Relaxed structures: amorphous In78Al12Sn10 oxide

A learned potential made each cell by melting and quenching, and DFT then relaxed it at 0 K.

A cell of the glass, with its volume free (Al5In31O62Sn4), relaxed in r2SCAN+rVV10:
102
Lattice="10.8821 0 0 0 10.8821 0 0 0 10.8821" pbc="T T T"
O 10.767 9.682 0.046
In 5.619 3.678 0.217
O 3.666 2.463 0.306
O 7.279 7.92 0.251
O 7.598 2.677 0.444
Al 3.219 6.318 0.366
O 9.766 4.641 0.528
O 5.543 0.211 0.698
In 1.252 8.455 0.983
O 7.109 5.29 1.097
O 2.732 9.885 1.387
O 4.528 7.131 1.508
O 10.468 7.117 1.506
Sn 0.512 5.294 1.637
In 4.684 9.378 1.565
O 8.563 10.596 1.604
In 10.557 0.46 1.748
In 6.99 1.103 1.829
O 2.185 6.461 1.926
O 1.477 3.588 2.016
In 8.526 3.949 2.136
O 5.473 2.934 2.219
In 6.621 7.066 2.23
In 3.249 2.383 2.401
O 9.489 2.134 2.565
O 0.422 9.496 2.685
O 6.284 9.044 2.783
O 1.344 1.193 2.976
O 3.926 0.616 3.335
O 10.278 4.869 3.328
In 9.969 7.999 3.383
In 3.634 6.554 3.472
In 2.21 10.207 3.593
In 0.282 2.853 3.714
O 8.097 7.006 3.768
O 6.771 0.786 3.92
O 7.629 3.767 3.944
O 3.559 4.129 3.86
O 5.729 6.056 3.927
In 5.63 3.96 4.122
O 3.574 8.606 4.078
O 9.21 9.55 4.456
In 7.206 9.652 4.538
O 0.394 7.366 4.912
In 4.914 0.945 5.07
In 8.081 2.06 5.078
O 10.146 1.66 5.197
Al 6.945 6.606 5.268
In 10.236 5.612 5.442
O 0.856 3.93 5.549
O 3.391 6.386 5.556
O 1.39 9.963 5.587
O 6.16 8.182 5.694
In 2.827 4.347 5.829
O 6.02 2.607 5.912
In 10.224 10.587 5.901
O 3.317 2.06 6.048
Sn 4.126 8.263 6.042
O 9.114 3.963 6.072
O 7.981 0.141 6.243
O 8.448 6.588 6.308
O 4.3 10.283 6.373
O 6.124 5.401 6.53
Al 0.899 8.081 6.512
In 10.578 2.768 7.016
In 2.468 0.311 7.084
O 0.305 6.472 7.28
O 2.475 8.306 7.327
O 10.497 9.085 7.392
O 0.442 0.867 7.502
In 7.65 4.265 7.489
In 4.645 2.571 7.732
O 3.534 4.454 7.759
In 8.877 7.874 7.793
O 8.544 2.357 8.043
In 7.497 0.46 8.222
O 4.696 7.626 8.152
Sn 5.047 5.611 8.362
O 5.558 0.928 8.626
O 7.444 9.163 8.737
O 2.936 1.79 8.767
O 0.34 3.569 8.823
O 5.996 3.823 8.893
Al 3.222 8.549 9.017
O 8.875 4.803 9.087
In 0.188 5.66 9.132
O 6.75 6.53 9.121
O 2.442 10.19 9.115
In 0.326 10.868 9.349
Al 6.119 8.203 9.467
O 9.039 0.34 9.622
O 9.644 7.296 9.695
In 9.332 2.688 10.028
In 4.098 0.472 10.102
O 4.701 9.087 10.086
In 1.887 3.022 10.19
O 2.419 7.562 10.247
O 4.395 5.337 10.359
Sn 8.246 6.08 10.505
O 1.597 5.155 10.662
O 0.28 1.656 10.778
In 8.664 9.469 10.771

A cell of the glass, with its volume free (Al5In31O62Sn4), relaxed in r2SCAN+rVV10:
102
Lattice="10.9946 0 0 0 10.9946 0 0 0 10.9946" pbc="T T T"
O 8.061 1.768 0.023
O 4.315 7.181 0.242
O 1.817 5.585 0.344
O 10.408 7.167 0.318
In 9.648 0.341 0.506
O 6.976 7.558 0.545
In 2.319 1.095 0.588
Al 2.62 7.089 0.713
In 8.558 3.809 0.818
In 3.198 4.01 0.837
Sn 6.065 1.56 0.904
O 0.747 10.413 0.937
O 6.447 10.562 0.905
O 4.14 2.079 1.339
In 4.886 9.106 1.377
O 6.586 3.451 1.596
In 8.87 7.596 1.599
O 3.315 10.463 1.897
O 1.769 2.399 2.222
O 10.004 3.189 2.209
O 8.78 5.535 2.161
O 2.34 7.732 2.269
O 9.316 0.487 2.596
O 3.641 4.825 2.653
In 1.506 9.581 2.82
O 5.848 1.111 2.926
In 0.009 1.61 3.198
Al 9.888 4.639 3.225
In 3.639 1.04 3.273
In 5.396 3.711 3.281
O 5.231 8.539 3.299
O 0.515 5.277 3.474
O 8.27 8.155 3.483
O 10.982 8.329 3.592
In 7.619 0.802 3.923
In 2.104 3.95 3.894
O 1.506 0.309 3.961
In 1.574 6.973 4.113
In 6.582 7.211 4.118
O 3.784 2.813 4.482
O 5.771 5.356 4.569
O 9.153 4.087 4.711
O 6.621 2.711 4.824
O 2.686 8.664 4.882
O 0.762 2.636 4.971
In 9.617 8.033 5.134
In 4.687 9.45 5.157
O 6.727 10.307 5.244
O 3.903 0.361 5.305
O 8.96 1.003 5.547
O 2.455 5.477 5.495
In 7.372 4.46 5.736
O 8.015 6.527 5.851
O 5.467 7.666 5.966
In 1.898 1.138 6.067
In 5.051 2.094 6.095
In 9.961 2.808 6.192
O 0.445 7.325 6.163
In 4.359 5.907 6.369
In 1.846 8.887 6.773
O 8.918 9.017 6.799
O 0.771 10.602 6.895
Sn 7.858 10.783 6.871
O 5.159 4.118 7.111
O 10.567 4.584 7.231
Sn 1.187 5.765 7.266
In 7.107 7.735 7.365
O 6.327 1.106 7.462
O 8.203 3.482 7.47
O 3.491 1.73 7.566
O 0.31 1.9 7.573
O 2.829 7.02 7.681
O 3.736 9.466 7.669
O 2.115 4.318 8.241
O 6.791 9.611 8.264
Al 10.777 0.339 8.369
O 8.963 0.574 8.373
In 9.087 5.077 8.627
O 5.492 6.846 8.618
In 4.459 0.164 8.758
In 3.949 3.433 8.808
O 0.209 6.499 8.948
O 8.309 6.98 8.928
In 7.424 2.194 8.976
O 0.173 9.706 9.134
Sn 3.922 8.006 9.166
In 0.696 3.05 9.252
In 9.914 8.162 9.438
O 5.488 1.734 9.883
O 2.605 10.964 9.87
O 7.573 4.41 10.011
O 10.941 1.201 10.065
O 4.872 9.493 10.158
O 2.435 2.776 10.329
O 10.34 4.333 10.319
In 7.025 9.35 10.303
O 4.607 4.555 10.39
O 2.174 8.219 10.367
Al 1.41 9.8 10.366
In 6.113 5.94 10.481
Al 0.269 5.833 10.614
O 8.991 9.419 10.974

A cell of the glass, with its volume free (Al4In30O59Sn4), relaxed in r2SCAN+rVV10:
97
Lattice="10.8038 0 0 0 10.8038 0 0 0 10.8038" pbc="T T T"
In 8.38 9.878 0.08
In 4.021 10.485 0.068
O 4.992 3.574 0.222
O 3.7 6.252 0.321
In 10.417 5.695 0.419
In 0.83 10.058 0.41
O 6.22 6.036 1.317
O 4.371 8.787 1.319
O 1.752 0.762 1.444
O 10.456 3.726 1.377
O 7.122 8.624 1.386
O 7.535 0.443 1.527
In 1.392 2.728 1.543
O 7.534 3.364 1.484
Sn 2.667 7.589 1.462
In 5.991 2.061 1.835
O 8.918 5.778 1.837
O 0.974 6.51 1.828
O 9.932 9.957 1.784
O 4.475 0.624 1.909
In 4.496 5.022 1.873
O 2.626 4.122 2.417
O 1.675 9.079 2.365
Al 8.914 0.347 2.61
In 7.521 6.958 2.702
In 5.843 9.892 2.713
Sn 9.021 3.911 2.757
O 3.532 6.716 3.122
In 2.522 0.033 3.266
O 5.017 3.531 3.253
O 9.171 1.917 3.406
In 10.702 8.928 3.627
In 1.294 5.689 3.708
O 6.277 0.963 3.867
O 2.105 2.039 3.956
Al 3.301 3.352 3.983
O 7.63 4.821 4.109
O 6.335 8.169 4.074
O 8.634 10.103 4.059
O 10.369 4.581 4.197
O 9.014 7.457 4.262
O 4.136 9.934 4.297
O 0.771 10.609 4.474
In 4.324 7.677 4.762
O 2.625 4.733 4.889
O 0.921 7.514 4.899
In 8.017 1.081 5.097
In 6.034 3.926 5.138
O 4.198 2.723 5.512
In 9.052 5.608 5.516
Sn 7.89 8.681 5.468
In 5.002 0.707 5.567
In 0.769 1.635 5.57
O 5.101 5.672 5.777
O 6.831 10.195 6.21
O 6.853 2.35 6.305
O 9.615 1.407 6.356
Al 0.272 7.841 6.503
O 9.702 9.015 6.548
O 4.23 8.305 6.694
In 3.184 4.245 6.766
O 7.472 7.153 6.773
O 1.24 3.31 7.006
O 8.859 4.198 6.995
O 10.261 6.408 7.148
O 1.29 0.377 7.285
O 4.524 0.382 7.543
In 5.315 6.728 7.596
O 1.33 8.301 7.836
In 10.026 10.666 7.849
Sn 8.361 2.475 7.867
In 3.009 9.656 7.917
In 10.611 4.474 8.207
O 3.574 5.726 8.16
In 6.263 10.17 8.343
O 8.041 0.558 8.41
O 3.501 2.991 8.442
In 8.49 7.001 8.694
In 1.585 1.9 8.763
O 10.176 2.484 8.852
O 6.937 3.283 9.005
In 5.189 2.276 9.22
O 6.429 6.266 9.323
Al 0.923 7.476 9.349
O 4.662 8.926 9.296
O 7.452 8.763 9.395
O 1.076 5.696 9.506
O 2.406 0.068 9.658
O 9.004 5.156 9.706
In 3.062 4.697 9.878
O 10.142 10.457 9.89
O 10.083 7.632 9.985
O 5.76 0.57 10.149
O 1.779 3.177 10.387
O 1.888 8.34 10.536
In 7.122 4.612 10.638
In 5.701 7.683 10.754

A cell of the glass, with its volume free (Al5In31O62Sn4), relaxed in r2SCAN+rVV10:
102
Lattice="11.027 0 0 0 11.027 0 0 0 11.027" pbc="T T T"
O 4.11 0.623 0.107
O 7.17 10.92 0.419
O 4.001 6.674 0.505
O 6.845 7.703 0.517
Al 0.019 6.093 0.643
O 9.836 9.274 0.63
Al 3.685 2.248 0.654
O 5.386 2.934 0.71
In 2.43 8.045 0.723
O 7.953 4.083 0.849
O 3.086 4.029 1.247
O 10.788 4.383 1.185
In 5.238 10.369 1.244
O 9.457 6.686 1.488
O 2.181 1.578 1.555
O 9.07 1.626 1.758
In 7.042 2.349 1.776
In 8.679 10.604 1.868
O 0.886 7.079 1.969
In 1.139 3.226 2.125
O 2.69 9.545 2.202
In 8.983 4.835 2.519
In 6.769 7.348 2.549
O 5.485 1.052 2.568
O 5.788 5.505 2.705
In 10.344 8.343 2.66
Sn 3.906 4.951 2.824
O 5.468 8.946 2.767
In 1.513 0.151 2.955
O 8.283 8.794 3.07
O 10.614 10.412 3.086
O 3.243 6.778 3.395
O 7.863 3.284 3.644
O 2.127 4.241 3.617
O 0.369 2.097 3.789
O 7.812 0.323 3.9
In 9.359 1.67 3.939
O 7.958 6.157 3.918
In 3.743 8.899 3.912
In 1.305 6.206 3.983
O 10.468 4.899 4.085
O 4.739 3.498 4.188
In 5.766 1.136 4.57
In 6.455 4.704 4.598
O 10.87 7.613 4.644
O 2.659 10.793 4.673
In 7.619 9.531 4.931
O 5.622 10.163 5.292
In 0.507 3.561 5.416
In 9.284 6.026 5.563
O 1.878 5.275 5.841
O 3.61 8.261 5.842
In 3.657 3.768 6.037
O 4.777 5.59 6.01
O 9.842 1.813 6.112
O 4.314 1.505 6.221
O 6.982 1.927 6.211
O 6.905 7.947 6.253
O 7.568 4.893 6.372
O 1.947 2.493 6.512
In 10.953 8.594 6.488
O 9.058 9.887 6.462
Sn 2.506 0.401 6.578
O 0.565 10.583 6.676
O 10.27 4.542 6.855
Sn 5.176 9.01 6.925
Al 9.992 0.286 7.008
In 2.976 6.647 7.014
In 8.551 3.173 7.113
O 9.415 7.3 7.161
Al 5.646 1.882 7.335
O 5.18 3.543 7.705
In 6.068 5.663 7.679
O 1.153 7.469 7.703
Al 8.006 8.313 7.749
O 3.773 10.253 7.675
O 6.698 9.598 8.146
O 4.612 7.442 8.225
O 2.416 4.944 8.368
In 0.304 5.697 8.492
O 1.915 0.779 8.572
In 1.818 2.821 8.695
O 9.62 0.521 8.766
O 6.063 1.287 8.915
O 7.203 7.061 8.918
O 7.917 3.426 9.056
O 9.024 9.007 9.155
O 0.07 3.624 9.333
In 7.566 10.958 9.402
O 5.308 5.322 9.697
In 3.237 10.559 9.67
In 5.879 3.266 9.793
In 10.723 10.04 9.884
O 3.385 2.96 10.03
O 9.95 5.971 10.109
Sn 5.419 7.349 10.18
In 3.182 5.095 10.37
O 1.566 9.486 10.395
In 9.407 3.842 10.459
O 1.428 6.326 10.594
In 8.669 7.545 10.632
O 4.496 9.1 10.622

A cell of the glass, with its volume free (Al5In31O62Sn4), relaxed in r2SCAN+rVV10:
102
Lattice="10.9312 0 0 0 10.9312 0 0 0 10.9312" pbc="T T T"
O 7.264 9.47 0.089
Sn 1.015 1.546 0.193
O 3.89 9.026 0.337
O 10.317 10.357 0.299
O 8.101 4.314 0.401
O 3.128 6.157 0.613
O 8.844 7.151 0.703
O 6.259 6.632 0.796
O 2.916 1.405 1.002
Al 7.324 8.004 1.028
O 1.556 10.004 1.29
O 5.269 0.184 1.353
O 7.373 1.866 1.438
In 1.187 4.89 1.377
O 4.747 3.404 1.532
In 2.274 7.886 1.555
In 4.826 5.493 1.743
In 9.403 2.322 1.82
Sn 3.462 10.52 1.868
O 0.389 1.384 2.103
Al 10.836 10.525 2.079
In 8.589 5.523 2.171
In 7.114 10.688 2.169
O 10.256 4.252 2.461
O 9.162 0.101 2.622
O 7.043 8.617 2.635
In 3.264 2.572 2.814
O 1.255 6.529 2.814
O 3.443 8.852 3.034
In 6.451 2.675 3.154
O 1.958 4.081 3.205
O 6.678 4.925 3.157
O 3.067 0.67 3.617
O 8.568 2.786 3.749
O 4.01 6.006 3.652
O 0.364 9.709 3.684
O 9.152 6.844 3.773
O 6.688 0.706 4.011
In 0.145 7.649 4.193
O 4.743 3.049 4.348
Al 2.348 5.466 4.323
In 7.663 8.151 4.525
In 10.238 3.698 4.633
In 8.879 0.881 4.651
In 1.59 0.04 4.911
In 5.45 5.036 4.912
In 3.936 8.127 4.905
O 2.093 7.042 5.216
O 10.792 1.628 5.265
O 8.492 9.901 5.314
O 5.828 8.95 5.422
O 0.208 5.283 5.567
O 2.864 4.424 5.776
O 2.614 9.473 6.107
In 6.502 0.007 6.154
O 8.696 4.373 6.196
O 4.999 6.566 6.247
O 10.591 7.996 6.23
O 7.768 1.69 6.343
In 3.885 2.55 6.321
O 8.007 7.289 6.489
O 4.701 0.732 6.69
O 2.098 1.194 6.682
O 5.874 3.887 6.714
Sn 9.59 6.063 6.827
Al 7.554 3.266 7.024
In 1.599 7.842 7.169
In 9.217 9.286 7.172
In 6.117 8.035 7.425
In 1.625 4.708 7.508
In 0.242 1.47 7.566
O 7.296 9.7 7.893
In 3.24 10.689 7.928
O 9.67 0.228 7.973
O 0.071 3.441 8.046
In 4.655 5.13 7.978
O 0.255 6.306 8.132
O 3.285 3.509 8.235
O 2.903 6.379 8.211
O 4.666 9.165 8.563
O 7.876 3.486 8.746
O 1.959 9.083 8.827
O 8.796 6.053 8.9
O 5.633 6.694 8.989
O 10.045 8.837 9.154
O 1.147 0.448 9.482
O 4.089 0.922 9.496
In 9.731 3.924 9.643
O 7.008 0.826 9.682
In 3.578 7.673 9.728
In 8.727 10.644 9.836
O 5.418 4.087 9.91
In 7.041 5.608 10.033
Sn 10.222 7.03 10.059
Al 0.699 9.619 10.102
In 5.449 10.401 10.19
In 3.741 2.802 10.31
In 6.885 2.657 10.491
O 9.996 2.149 10.711
O 10.777 5.288 10.791
O 1.773 3.411 10.862
O 0.878 7.935 10.87
